Relaxed structures from a DFT study of interstitial N in a stack of orthorhombic Hf0.5Zr0.5O2 between TiN(111) electrodes

They can include metastable forms and reference structures, such as a clean host or a free molecule. Learned potentials proposed many of the starting structures, and made any amorphous part.

A periodic cell (Hf36N61O144Ti80Zr36, net moment 1 μB), relaxed in r2SCAN:
357
Lattice="15.1531 0 0 0 10.5307 0 -2.4378 1.1262 24.9902" pbc="T T T"
Ti 8.749 0.141 0.003
Ti 11.779 0.073 -0.002
Ti 5.648 0.162 -0.001
Ti 1.097 2.741 0.047
Ti 4.082 2.836 0.028
Ti 10.162 2.752 0.016
Ti 1.098 8.012 0.043
Ti 4.1 8.102 0.019
Ti 2.666 0.159 0.084
Ti 2.655 5.417 0.074
N 7.179 1.074 1.05
N 10.22 6.285 0.998
N 1.114 1.008 1.146
N 10.249 1.009 1.09
N 13.256 1.04 1.097
N 4.152 1.069 1.129
N 2.598 3.657 1.147
N 5.646 3.709 1.079
N 8.69 3.684 1.063
N 11.726 3.654 1.067
N 14.741 3.653 1.102
N 1.113 6.276 1.143
N 4.141 6.328 1.127
N 7.172 6.336 1.066
N 13.239 6.285 1.073
N 2.601 8.927 1.15
N 8.693 8.93 1.067
N 11.743 8.904 1.094
N 14.755 8.924 1.127
N 5.654 8.971 1.101
Ti 10.212 4.569 2.247
Ti 8.693 7.179 2.227
Ti 2.622 1.927 2.35
Ti 5.654 1.94 2.279
Ti 8.684 1.923 2.271
Ti 11.737 1.916 2.277
Ti 14.747 1.903 2.326
Ti 1.117 4.541 2.331
Ti 7.179 4.548 2.259
Ti 13.248 4.522 2.28
Ti 4.14 4.557 2.325
Ti 2.615 7.192 2.345
Ti 5.658 7.214 2.269
Ti 11.732 7.179 2.265
Ti 14.745 7.162 2.325
Ti 1.101 9.811 2.335
Ti 4.153 9.824 2.329
Ti 7.183 9.818 2.267
Ti 10.217 9.824 2.301
Ti 13.245 9.786 2.298
N 5.662 0.184 3.525
N 8.704 0.17 3.505
N 7.183 2.806 3.504
N 10.22 2.792 3.504
N 13.233 2.787 3.542
N 5.662 5.442 3.517
N 8.705 5.433 3.49
N 11.726 5.42 3.507
N 13.232 8.049 3.549
N 7.191 8.065 3.501
N 10.218 8.051 3.506
N 11.732 10.686 3.535
N 1.102 2.786 3.583
N 4.138 2.796 3.563
N 2.619 5.416 3.575
N 14.743 5.416 3.562
N 1.104 8.05 3.582
N 4.139 8.058 3.556
N 2.622 10.683 3.58
N 14.747 10.687 3.571
Ti 7.192 1.019 4.73
Ti 8.725 3.663 4.708
Ti 7.195 6.293 4.704
Ti 10.212 6.322 4.744
Ti 8.704 8.942 4.72
Ti 4.135 1.046 4.803
Ti 13.216 1.013 4.8
Ti 10.208 1.053 4.76
Ti -0.419 3.667 4.788
Ti 2.631 3.681 4.831
Ti 5.662 3.657 4.761
Ti 11.71 3.677 4.784
Ti 1.115 6.272 4.838
Ti 4.132 6.288 4.79
Ti 13.208 6.28 4.788
Ti -0.405 8.935 4.797
Ti 2.645 8.95 4.822
Ti 5.664 8.949 4.762
Ti 11.716 8.934 4.794
Ti 1.126 1.02 4.855
N 5.708 1.929 5.944
N 8.697 1.923 5.934
N 10.208 4.524 5.931
N 7.193 4.581 5.888
N 5.696 7.197 5.905
N 8.702 7.175 5.925
N 10.199 9.798 5.943
N 7.195 9.851 5.909
N -0.43 1.903 6.006
N 2.643 1.876 6.032
N 11.719 1.939 5.968
N 1.101 4.54 6.016
N 4.168 4.515 5.98
N 13.183 4.573 6.001
N 2.636 7.143 6.003
N -0.434 7.166 5.996
N 11.718 7.203 5.966
N 1.108 9.807 6.014
N 4.171 9.784 5.985
N 13.18 9.84 6.009
Ti 7.219 2.868 7.027
Ti 8.706 5.386 7.038
Ti 7.206 8.113 6.992
Ti 5.67 10.719 7.025
Ti 1.089 2.804 7.138
Ti 4.223 2.759 7.143
Ti 10.215 2.751 7.121
Ti 13.248 2.844 7.095
Ti -0.476 5.407 7.119
Ti 5.65 5.486 7.061
Ti 11.636 5.49 7.085
Ti 4.231 7.969 7.145
Ti 10.215 8.02 7.116
Ti 1.091 8.06 7.128
Ti 13.251 8.11 7.094
Ti -0.477 10.667 7.124
Ti 8.7 10.693 7.054
Ti 11.626 10.759 7.108
Ti 2.71 5.362 7.209
Ti 2.694 10.559 7.217
O 5.817 3.705 8.179
O 7.22 6.355 8.15
O 5.825 8.961 8.164
O 1.182 6.367 8.343
O 1.223 1.099 8.365
O 8.707 3.633 8.434
O 9.984 6.272 8.446
O -0.555 8.759 8.441
O 4.26 0.944 8.493
O 9.932 1.028 8.489
O -0.569 3.492 8.452
N 4.244 6.263 8.454
O 8.717 8.829 8.455
Zr 2.682 7.502 9.543
Zr 2.669 2.299 9.556
Zr 10.454 4.496 9.574
Zr 0.704 4.728 9.582
Zr 10.459 9.777 9.575
Zr 0.699 9.995 9.587
Zr 8.068 1.898 9.742
Zr 4.792 4.595 9.722
Zr 13.115 1.749 9.818
Zr 13.106 7.023 9.826
Zr 8.069 7.153 9.796
Zr 4.882 9.754 9.789
O 6.635 0.629 10.606
O 6.653 3.211 10.725
O 11.734 3.213 10.699
O 6.65 5.902 10.726
O 6.632 8.49 10.722
O 11.718 8.477 10.713
O 11.707 0.579 10.822
O 11.706 5.839 10.813
O 1.786 0.723 11.007
O 1.352 3.273 10.983
O 1.772 5.991 11.01
O 1.371 8.55 10.986
O 9.159 0.539 11.08
O 9.207 3.16 11.123
O -0.811 5.569 11.066
O 9.166 5.805 11.058
O -0.804 10.831 11.067
O 3.984 2.928 11.179
O 4.008 8.203 11.157
O 9.184 8.409 11.18
O 14.028 8.087 11.449
O 14.023 2.808 11.469
O 4.368 5.463 11.646
O 4.388 10.726 11.615
Hf 5.519 1.861 11.997
Hf 10.57 1.863 12.044
Hf 12.901 4.425 12.043
Hf 7.737 4.501 11.953
Hf 5.51 7.104 12.039
Hf 12.896 9.695 12.048
Hf 7.748 9.779 11.955
Hf 10.581 7.123 12.059
Hf 0.477 1.796 12.207
Hf 2.707 4.444 12.165
Hf 0.476 7.073 12.204
Hf 2.712 9.719 12.158
O 6.892 0.698 13.236
O 11.9 0.638 13.315
O 6.456 3.327 13.263
O 11.514 3.281 13.287
O 11.901 5.901 13.31
O 6.892 5.95 13.281
O 11.515 8.546 13.292
O 6.46 8.594 13.265
O 1.427 3.177 13.475
O 1.769 5.813 13.489
O 1.43 8.448 13.474
O 1.772 11.074 13.488
O 8.852 4.01 13.743
O 9.525 1.379 13.791
O 9.525 6.64 13.793
O 8.842 9.287 13.759
O -0.605 1.293 13.929
O 4.533 1.431 13.915
O -1.262 3.991 13.878
O 3.77 3.971 13.94
O -0.606 6.561 13.924
O 4.534 6.698 13.94
O 3.78 9.233 13.922
O -1.259 9.254 13.871
Zr 12.891 2.22 14.621
Zr 7.836 2.262 14.559
Zr 5.455 4.883 14.565
Zr 10.506 4.854 14.593
Zr 7.832 7.524 14.567
Zr 12.896 7.487 14.625
Zr 10.503 10.126 14.595
Zr 5.457 10.156 14.55
Zr 2.836 2.182 14.732
Zr 2.826 7.45 14.734
Zr 0.397 4.807 14.755
Zr 0.396 10.073 14.756
O 6.865 0.859 15.848
O 6.484 3.504 15.848
O 6.476 8.77 15.848
O 11.879 0.862 15.899
O 11.521 3.492 15.875
O 6.868 6.123 15.865
O 11.88 6.126 15.889
O 11.52 8.76 15.876
O 1.763 0.871 16.012
O 1.429 3.494 16.036
O 1.764 6.136 16.016
O 1.429 8.759 16.035
O 8.878 2.833 16.339
O 8.874 8.097 16.341
O -1.231 2.811 16.413
O 4.441 5.442 16.368
O 9.497 5.444 16.374
O -1.231 8.078 16.415
O 4.438 10.711 16.355
O 9.492 10.717 16.376
O 3.826 2.821 16.459
O -0.623 5.45 16.491
O 3.822 8.09 16.456
O -0.623 10.713 16.494
Hf 5.507 1.903 17.104
Hf 10.513 1.911 17.14
Hf 7.831 4.534 17.132
Hf 5.5 7.171 17.101
Hf 10.518 7.178 17.128
Hf 7.824 9.805 17.126
Hf 12.862 4.529 17.168
Hf 2.806 4.55 17.224
Hf 2.808 9.816 17.221
Hf 12.857 9.797 17.174
Hf 0.417 1.905 17.264
Hf 0.417 7.17 17.271
O 6.502 3.242 18.404
O 11.506 3.276 18.436
O 6.829 5.886 18.432
O 11.859 5.907 18.441
O 6.488 8.513 18.419
O 11.505 8.534 18.433
O 6.826 11.153 18.438
O 1.743 5.824 18.526
O 1.746 11.094 18.52
O 11.851 11.167 18.456
O 1.438 3.196 18.592
O 1.442 8.464 18.592
O 4.439 1.354 18.788
O 4.434 6.624 18.778
O 9.472 1.395 18.882
O -1.264 3.99 18.915
O 3.826 3.968 18.927
O 8.837 4.004 18.923
O 9.474 6.642 18.863
O 3.826 9.239 18.928
O -1.264 9.257 18.916
O 8.835 9.274 18.888
O -0.623 1.356 19.011
O -0.622 6.622 19.014
Zr 7.834 2.235 19.742
Zr 12.864 2.252 19.724
Zr 5.452 4.877 19.67
Zr 10.482 4.9 19.697
Zr 7.837 7.483 19.703
Zr 12.859 7.521 19.722
Zr 5.442 10.152 19.685
Zr 10.465 10.155 19.71
Zr 2.877 2.168 19.777
Zr 0.38 4.816 19.796
Zr 2.889 7.434 19.78
Zr 0.384 10.083 19.79
O 1.698 0.956 21.043
O 6.43 3.554 21
O 11.412 3.549 21.06
O 4.197 5.781 21.113
O 1.705 6.22 21.056
O 6.765 6.157 21.098
O 11.879 6.178 21.062
O 6.423 8.793 21.062
O 11.439 8.823 21.056
O 4.181 11.041 21.128
O 6.735 11.434 21.1
O 11.9 11.45 21.088
O 1.407 3.595 21.243
O 1.399 8.858 21.242
O 8.921 8.207 21.33
O -1.263 2.98 21.409
O 3.869 3.091 21.428
O 9.4 5.627 21.377
O -1.256 8.243 21.409
O 3.862 8.344 21.43
O 9.415 10.917 21.366
O 8.845 2.932 21.474
O -0.72 5.526 21.49
O -0.706 10.791 21.492
Hf 7.891 9.804 22.12
Hf 0.28 1.942 22.178
Hf 5.33 1.998 22.218
Hf 7.875 4.624 22.169
Hf 2.849 4.74 22.234
Hf 0.272 7.194 22.189
Hf 5.346 7.232 22.22
Hf 2.833 9.97 22.225
Hf 10.486 2.015 22.269
Hf 12.788 4.643 22.28
Hf 10.467 7.263 22.278
Hf 12.809 9.895 22.265
O 12.206 3.032 23.624
O 11.085 5.647 23.586
O 4.609 5.678 23.61
O 12.229 8.305 23.625
O 10.984 10.939 23.62
O 4.734 11.061 23.645
O 6.348 3.045 23.665
O 1.633 5.742 23.671
O 1.629 11.022 23.66
O 7.77 10.996 23.769
O 0.206 3.044 23.859
O 0.22 8.321 23.86
Ti 10.784 3.915 24.918
Ti 4.732 4.007 24.923
Ti 9.318 6.494 24.918
Ti 6.198 6.564 24.928
Ti 10.846 9.192 24.937
Ti 4.682 9.27 24.921
Ti 12.328 1.284 24.969
Ti 3.227 6.586 24.967
Ti 12.345 6.555 24.954
Ti 7.797 9.205 24.986

A periodic cell (Hf36N61O144Ti80Zr36, net moment 1.2 μB), relaxed in r2SCAN:
357
Lattice="15.1531 0 0 0 10.5307 0 -2.4378 1.1262 24.9902" pbc="T T T"
Ti 11.771 0.087 0.003
Ti 8.751 0.152 0.003
Ti 1.093 2.752 0.043
Ti 4.08 2.849 0.024
Ti 10.161 2.765 0.017
Ti 1.092 8.025 0.034
Ti 4.098 8.111 0.01
Ti 10.232 8.094 0.001
Ti 2.666 0.173 0.082
Ti 2.653 5.43 0.067
N 10.218 6.298 1.002
N 1.111 1.021 1.141
N 10.244 1.024 1.094
N 4.153 1.085 1.124
N 7.178 1.09 1.052
N 13.255 1.053 1.098
N 2.594 3.67 1.138
N 5.644 3.721 1.073
N 8.69 3.696 1.066
N 11.721 3.666 1.069
N 14.735 3.664 1.098
N 1.109 6.288 1.133
N 4.14 6.342 1.118
N 7.173 6.349 1.063
N 13.236 6.297 1.07
N 2.598 8.944 1.14
N 8.692 8.944 1.072
N 11.741 8.917 1.096
N 14.75 8.939 1.123
N 5.652 8.989 1.094
Ti 10.21 4.58 2.249
Ti 8.689 7.194 2.228
Ti 2.623 1.939 2.342
Ti 8.681 1.936 2.278
Ti 11.736 1.929 2.275
Ti 14.745 1.918 2.329
Ti 5.647 1.952 2.284
Ti 13.244 4.535 2.279
Ti 1.111 4.554 2.317
Ti 4.139 4.57 2.312
Ti 7.176 4.563 2.253
Ti 2.613 7.211 2.326
Ti 5.657 7.23 2.26
Ti 11.729 7.192 2.264
Ti 14.742 7.178 2.318
Ti 1.096 9.827 2.328
Ti 4.149 9.843 2.319
Ti 7.186 9.835 2.263
Ti 10.22 9.835 2.3
Ti 13.241 9.797 2.297
N 5.662 0.198 3.523
N 8.7 0.186 3.508
N 11.727 0.171 3.54
N 7.181 2.821 3.505
N 10.214 2.806 3.509
N 13.23 2.801 3.544
N 8.706 5.445 3.489
N 11.721 5.431 3.509
N 5.665 5.458 3.504
N 4.137 8.079 3.539
N 7.19 8.081 3.495
N 10.214 8.062 3.509
N 13.227 8.062 3.547
N 2.621 0.17 3.576
N 14.744 0.172 3.571
N 1.099 2.801 3.575
N 4.14 2.813 3.558
N 2.61 5.437 3.555
N 14.734 5.428 3.554
N 1.095 8.068 3.567
Ti 7.172 1.042 4.745
Ti 8.705 3.694 4.72
Ti 7.199 6.305 4.696
Ti 10.213 6.332 4.745
Ti 5.663 8.964 4.743
Ti 8.697 8.963 4.717
Ti 13.214 1.027 4.8
Ti 4.143 1.055 4.805
Ti 10.197 1.071 4.756
Ti -0.418 3.684 4.793
Ti 2.61 3.702 4.797
Ti 5.678 3.68 4.757
Ti 11.707 3.685 4.789
Ti 1.096 6.295 4.811
Ti 4.13 6.297 4.758
Ti 13.199 6.292 4.786
Ti 2.628 8.95 4.797
Ti 11.711 8.946 4.796
Ti -0.411 8.956 4.794
Ti 1.125 1.047 4.852
N 8.691 1.934 5.938
N 10.205 4.535 5.94
N 4.165 4.565 5.944
N 7.173 4.599 5.908
N 5.684 7.219 5.884
N 8.702 7.184 5.925
N 10.196 9.808 5.939
N 7.19 9.857 5.909
N -0.42 1.915 6.011
N 2.663 1.904 6.032
N 5.676 1.956 5.99
N 11.721 1.951 5.973
N 1.097 4.559 5.993
N 13.181 4.585 6.005
N -0.443 7.181 5.99
N 2.619 7.173 5.967
N 11.714 7.211 5.966
N 1.101 9.822 5.999
N 4.174 9.799 5.974
N 13.177 9.853 6.01
Ti 7.272 2.852 7.012
Ti 8.691 5.386 7.047
Ti 5.662 5.564 7.028
Ti 7.198 8.111 6.988
Ti 5.689 10.702 7.047
Ti 10.206 2.747 7.13
Ti 1.113 2.816 7.149
Ti 4.202 2.87 7.06
Ti 13.263 2.853 7.099
Ti -0.464 5.418 7.112
Ti 2.677 5.462 7.126
Ti 11.633 5.501 7.089
Ti 4.212 7.982 7.117
Ti 10.213 8.023 7.119
Ti 1.079 8.077 7.125
Ti 13.24 8.121 7.094
Ti -0.477 10.675 7.128
Ti 8.71 10.674 7.064
Ti 11.621 10.771 7.108
Ti 2.681 10.554 7.206
O 7.213 6.375 8.158
O 5.811 8.939 8.154
O 1.159 6.379 8.335
O 1.275 1.095 8.385
O 8.675 3.64 8.439
N 4.243 6.283 8.415
O 4.165 0.576 8.53
O 9.94 1.03 8.489
O -0.546 3.506 8.452
O 9.977 6.266 8.453
O -0.566 8.749 8.45
O 8.713 8.838 8.458
O 4.503 2.938 8.961
Zr 10.426 4.486 9.592
Zr 0.749 4.705 9.576
Zr 2.667 7.468 9.555
Zr 10.458 9.779 9.581
Zr 0.696 9.986 9.583
Zr 8.028 1.892 9.737
Zr 2.749 2.223 9.671
Zr 4.912 4.702 9.73
Zr 13.119 1.729 9.824
Zr 13.104 7.025 9.835
Zr 8.082 7.161 9.796
Zr 4.853 9.632 9.816
O 6.646 0.616 10.63
O 6.607 3.227 10.718
O 11.723 3.205 10.693
O 6.644 5.889 10.714
O 6.638 8.461 10.74
O 11.723 8.471 10.711
O 11.713 0.569 10.826
O 11.703 5.832 10.806
O 1.797 0.696 11.004
O 1.328 3.245 10.969
O -0.809 5.551 11.035
O 1.776 5.964 11.017
O 1.348 8.528 10.988
O 9.168 0.521 11.084
O 9.187 3.149 11.126
O 9.158 5.798 11.065
O -0.798 10.812 11.076
O 3.975 8.106 11.219
O 9.193 8.406 11.18
O 3.817 2.75 11.542
O 14.003 2.78 11.489
O 14.014 8.061 11.473
O 4.42 10.632 11.646
O 4.425 5.399 11.693
Hf 5.503 1.822 12.026
Hf 10.564 1.851 12.041
Hf 12.903 4.414 12.039
Hf 7.727 4.482 11.963
Hf 7.749 9.777 11.96
Hf 5.52 7.087 12.08
Hf 10.582 7.114 12.063
Hf 12.899 9.685 12.058
Hf 0.48 1.783 12.211
Hf 2.725 4.413 12.169
Hf 0.48 7.049 12.206
Hf 2.708 9.684 12.173
O 11.899 0.629 13.315
O 6.895 0.674 13.259
O 6.456 3.303 13.269
O 11.51 3.273 13.281
O 6.905 5.933 13.289
O 11.902 5.889 13.304
O 11.517 8.535 13.293
O 6.468 8.578 13.283
O 1.409 3.177 13.476
O 1.773 5.813 13.497
O 1.423 8.434 13.477
O 1.776 11.065 13.482
O 8.85 3.993 13.747
O 9.526 1.366 13.793
O 9.532 6.627 13.796
O 8.848 9.272 13.766
O -0.6 1.28 13.936
O -1.267 3.983 13.88
O -0.607 6.543 13.923
O -1.261 9.245 13.884
O 4.561 1.405 13.985
O 3.74 3.992 14.029
O 4.549 6.687 13.974
O 3.767 9.216 13.953
Zr 7.833 2.241 14.567
Zr 12.892 2.211 14.615
Zr 10.507 4.838 14.59
Zr 5.456 4.864 14.583
Zr 7.841 7.509 14.578
Zr 12.899 7.472 14.625
Zr 5.457 10.128 14.573
Zr 10.506 10.114 14.598
Zr 2.838 2.179 14.722
Zr 2.82 7.429 14.739
Zr 0.405 4.792 14.75
Zr 0.403 10.061 14.757
O 6.877 0.837 15.863
O 11.887 0.848 15.899
O 6.485 3.48 15.854
O 11.522 3.476 15.872
O 6.875 6.104 15.871
O 11.885 6.109 15.886
O 6.483 8.746 15.863
O 11.523 8.744 15.875
O 1.776 0.848 16.005
O 1.424 3.47 16.037
O 1.772 6.11 16.022
O 1.428 8.734 16.033
O 8.881 2.819 16.344
O 8.88 8.084 16.349
O -1.231 2.794 16.416
O 4.464 5.414 16.409
O 9.502 5.431 16.376
O -1.231 8.06 16.42
O 4.464 10.67 16.403
O 9.5 10.702 16.382
O 3.813 2.784 16.485
O -0.617 5.434 16.494
O 3.816 8.059 16.474
O -0.612 10.695 16.5
Hf 5.507 1.883 17.109
Hf 10.519 1.899 17.14
Hf 7.833 4.519 17.133
Hf 5.506 7.156 17.11
Hf 10.526 7.164 17.127
Hf 7.828 9.793 17.133
Hf 2.808 4.526 17.223
Hf 12.867 4.513 17.164
Hf 2.809 9.793 17.223
Hf 12.861 9.785 17.171
Hf 0.426 1.89 17.256
Hf 0.421 7.152 17.268
O 6.504 3.234 18.406
O 11.509 3.266 18.436
O 6.841 5.878 18.436
O 11.866 5.897 18.44
O 6.492 8.506 18.428
O 11.509 8.525 18.431
O 6.837 11.144 18.447
O 1.752 5.816 18.527
O 1.756 11.088 18.516
O 11.858 11.158 18.456
O 1.438 3.188 18.591
O 1.442 8.456 18.588
O 4.458 1.355 18.815
O 4.453 6.626 18.803
O 9.479 1.387 18.884
O -1.263 3.982 18.918
O 3.822 3.963 18.94
O 8.84 3.994 18.925
O 9.482 6.634 18.867
O -1.263 9.249 18.919
O 3.821 9.234 18.943
O 8.84 9.264 18.896
O -0.616 1.348 19.009
O -0.615 6.613 19.015
Zr 7.836 2.224 19.739
Zr 12.87 2.242 19.721
Zr 5.456 4.869 19.668
Zr 10.485 4.89 19.694
Zr 7.842 7.473 19.706
Zr 12.863 7.511 19.717
Zr 5.445 10.143 19.688
Zr 10.47 10.149 19.708
Zr 2.878 2.162 19.775
Zr 0.385 4.809 19.791
Zr 2.888 7.426 19.779
Zr 0.389 10.078 19.782
O 6.43 3.545 21
O 1.703 11.477 21.039
O 11.414 3.54 21.058
O 4.206 5.76 21.126
O 6.769 6.148 21.099
O 1.708 6.209 21.055
O 11.883 6.17 21.062
O 6.423 8.785 21.07
O 11.442 8.814 21.052
O 4.192 11.021 21.145
O 6.741 11.425 21.102
O 11.904 11.441 21.091
O 1.408 3.586 21.24
O 1.397 8.849 21.235
O 8.921 8.2 21.337
O -1.263 2.968 21.412
O 3.863 3.073 21.439
O 9.402 5.619 21.377
O -1.257 8.231 21.409
O 3.854 8.325 21.441
O 9.419 10.908 21.366
O 8.846 2.923 21.474
O -0.715 5.516 21.489
O -0.699 10.783 21.488
Hf 7.892 9.801 22.122
Hf 0.285 1.933 22.178
Hf 5.337 1.992 22.216
Hf 7.877 4.614 22.168
Hf 2.847 4.73 22.232
Hf 0.275 7.185 22.188
Hf 5.349 7.223 22.217
Hf 2.827 9.96 22.22
Hf 10.486 2.009 22.266
Hf 12.794 4.634 22.273
Hf 10.471 7.258 22.273
Hf 12.819 9.883 22.253
O 12.204 3.037 23.626
O 4.613 5.69 23.619
O 11.076 5.652 23.588
O 12.224 8.31 23.622
O 10.965 10.95 23.631
O 6.348 3.053 23.664
O 1.635 5.75 23.667
O 1.632 11.034 23.654
O 4.745 11.075 23.658
O 7.773 11.001 23.768
O 0.204 3.053 23.853
O 0.218 8.332 23.851
Ti 10.777 3.929 24.915
Ti 4.735 4.02 24.925
Ti 9.315 6.505 24.916
Ti 6.201 6.576 24.929
Ti 12.339 6.567 24.948
Ti 10.841 9.207 24.935
Ti 4.684 9.283 24.919
Ti 3.212 1.304 24.986
Ti 12.322 1.297 24.966
Ti 3.23 6.604 24.96
